Relaxed structures from a DFT study of PH2 adsorbed on Si-terminated CoSi2(111)

They can include metastable forms and reference structures, such as a clean host or a free molecule. Learned potentials proposed many of the starting structures, and made any amorphous part.

A slab (Co36H2PSi72), relaxed in rev-vdW-DF2 with the first 54 atoms held:
111
Lattice="11.3475 0 0 -5.6737 9.8272 0 0 0 27.5" pbc="T T F"
Si 0 2.184 6
Si 3.783 2.184 6
Si 7.565 2.184 6
Si -1.891 5.46 6
Si 1.891 5.46 6
Si 5.674 5.46 6
Si -3.782 8.735 6
Si 0 8.735 6
Si 3.783 8.735 6
Co 1.891 1.092 6.772
Co 5.674 1.092 6.772
Co 9.456 1.092 6.772
Co 0 4.368 6.772
Co 3.783 4.368 6.772
Co 7.565 4.368 6.772
Co -1.891 7.643 6.772
Co 1.891 7.643 6.772
Co 5.674 7.643 6.772
Si 0 0 7.544
Si 3.783 0 7.544
Si 7.565 0 7.544
Si -1.891 3.276 7.544
Si 1.891 3.276 7.544
Si 5.674 3.276 7.544
Si -3.783 6.552 7.544
Si 0 6.552 7.544
Si 3.783 6.552 7.544
Si 1.891 1.092 9.088
Si 5.674 1.092 9.088
Si 9.456 1.092 9.088
Si 0 4.368 9.088
Si 3.783 4.368 9.088
Si 7.565 4.368 9.088
Si -1.891 7.643 9.088
Si 1.891 7.643 9.088
Si 5.674 7.643 9.088
Co 0 0 9.861
Co 3.783 0 9.861
Co 7.565 0 9.861
Co -1.891 3.276 9.861
Co 1.891 3.276 9.861
Co 5.674 3.276 9.861
Co -3.783 6.552 9.861
Co 0 6.552 9.861
Co 3.783 6.552 9.861
Si 0 2.184 10.633
Si 3.783 2.184 10.633
Si 7.565 2.184 10.633
Si -1.891 5.46 10.633
Si 1.891 5.46 10.633
Si 5.674 5.46 10.633
Si -3.782 8.735 10.633
Si 0 8.735 10.633
Si 3.783 8.735 10.633
Si -1.853 3.253 12.192
Si 1.92 3.254 12.192
Si 5.688 3.255 12.197
Si -3.757 6.549 12.197
Si 0.023 6.534 12.187
Si 3.811 6.535 12.187
Si -5.641 9.813 12.192
Si -1.87 9.815 12.181
Si 1.917 9.816 12.187
Co 7.594 2.174 12.929
Co -1.868 5.439 12.929
Co 1.915 5.445 12.928
Co 5.696 5.447 12.937
Co 0.02 8.723 12.929
Co 3.807 8.722 12.929
Co 0.036 2.163 12.951
Co 3.793 2.16 12.966
Co -3.757 8.738 12.966
Si 5.696 1.079 13.697
Si 9.477 1.079 13.71
Si 0.021 4.356 13.71
Si 3.8 4.353 13.714
Si 7.582 4.357 13.709
Si -1.869 7.63 13.697
Si 1.916 7.629 13.693
Si 5.695 7.635 13.714
Si 1.909 1.082 13.782
Si 7.578 2.176 15.239
Si -1.878 5.452 15.239
Si 1.908 5.46 15.231
Si 0.06 8.7 15.221
Si 3.79 8.72 15.231
Si 3.782 2.144 15.287
Si 0.011 2.177 15.26
Si 5.685 5.452 15.253
Si -3.749 8.755 15.287
Co 5.697 1.071 15.992
Co 9.463 1.095 16.018
Co 3.797 4.35 16.019
Co 0.001 4.359 16.018
Co 7.578 4.36 16.016
Co -1.862 7.633 15.992
Co 1.921 7.626 16.006
Co 5.696 7.64 16.019
Co 1.85 1.115 16.195
Si 5.69 3.266 16.672
Si 9.448 3.28 16.697
Si 1.888 3.362 16.674
Si -3.766 6.542 16.672
Si 0.019 6.544 16.679
Si 3.801 6.54 16.698
Si 1.907 9.814 16.68
Si 5.597 9.786 16.674
Si -1.749 9.745 16.755
P 2.485 0.746 18.252
H 3.015 1.721 19.14
H -3.764 9.623 19.139

A slab (Co36H2PSi72), relaxed in rev-vdW-DF2 with the first 54 atoms held:
111
Lattice="11.3475 0 0 -5.6737 9.8272 0 0 0 27.5" pbc="T T F"
Si 0 2.184 6
Si 3.783 2.184 6
Si 7.565 2.184 6
Si -1.891 5.46 6
Si 1.891 5.46 6
Si 5.674 5.46 6
Si -3.782 8.735 6
Si 0 8.735 6
Si 3.783 8.735 6
Co 1.891 1.092 6.772
Co 5.674 1.092 6.772
Co 9.456 1.092 6.772
Co 0 4.368 6.772
Co 3.783 4.368 6.772
Co 7.565 4.368 6.772
Co -1.891 7.643 6.772
Co 1.891 7.643 6.772
Co 5.674 7.643 6.772
Si 0 0 7.544
Si 3.783 0 7.544
Si 7.565 0 7.544
Si -1.891 3.276 7.544
Si 1.891 3.276 7.544
Si 5.674 3.276 7.544
Si -3.783 6.552 7.544
Si 0 6.552 7.544
Si 3.783 6.552 7.544
Si 1.891 1.092 9.088
Si 5.674 1.092 9.088
Si 9.456 1.092 9.088
Si 0 4.368 9.088
Si 3.783 4.368 9.088
Si 7.565 4.368 9.088
Si -1.891 7.643 9.088
Si 1.891 7.643 9.088
Si 5.674 7.643 9.088
Co 0 0 9.861
Co 3.783 0 9.861
Co 7.565 0 9.861
Co -1.891 3.276 9.861
Co 1.891 3.276 9.861
Co 5.674 3.276 9.861
Co -3.783 6.552 9.861
Co 0 6.552 9.861
Co 3.783 6.552 9.861
Si 0 2.184 10.633
Si 3.783 2.184 10.633
Si 7.565 2.184 10.633
Si -1.891 5.46 10.633
Si 1.891 5.46 10.633
Si 5.674 5.46 10.633
Si -3.782 8.735 10.633
Si 0 8.735 10.633
Si 3.783 8.735 10.633
Si -1.869 3.262 12.181
Si 1.918 3.263 12.187
Si 5.707 3.26 12.192
Si -3.752 6.529 12.192
Si 0.016 6.529 12.197
Si 3.822 6.528 12.192
Si -5.65 9.809 12.187
Si -1.862 9.81 12.187
Si 1.918 9.824 12.197
Co 0.021 2.171 12.928
Co 3.808 2.169 12.928
Co 1.922 5.449 12.929
Co -3.757 8.719 12.928
Co 0.023 8.721 12.937
Co 3.807 8.713 12.929
Co 7.592 2.185 12.966
Co -1.879 5.434 12.966
Co 5.711 5.437 12.95
Si 1.917 1.076 13.693
Si 5.696 1.083 13.714
Si 9.479 1.078 13.698
Si 0.023 4.353 13.696
Si 3.804 4.353 13.71
Si -1.873 7.627 13.715
Si 1.91 7.632 13.709
Si 5.696 7.631 13.71
Si 7.584 4.356 13.782
Si 0.062 2.147 15.221
Si 3.791 2.167 15.231
Si 1.906 5.45 15.239
Si -3.764 8.735 15.231
Si 3.797 8.726 15.239
Si 7.6 2.202 15.287
Si -1.89 5.418 15.287
Si 5.687 5.451 15.26
Si 0.013 8.726 15.253
Co 1.922 1.073 16.006
Co 5.697 1.086 16.018
Co 9.487 1.08 15.993
Co 0.026 4.345 15.991
Co 3.792 4.369 16.018
Co -1.875 7.623 16.019
Co 1.906 7.634 16.016
Co 5.676 7.634 16.018
Co 7.526 4.389 16.195
Si 5.598 3.232 16.674
Si 1.909 3.261 16.679
Si 0.018 6.54 16.672
Si -3.785 6.636 16.674
Si 3.776 6.554 16.697
Si -5.653 9.818 16.68
Si -1.871 9.814 16.698
Si 1.909 9.815 16.672
Si -1.747 3.193 16.756
P 8.163 4.027 18.253
H 7.584 3.084 19.144
H -2.655 5.008 19.135
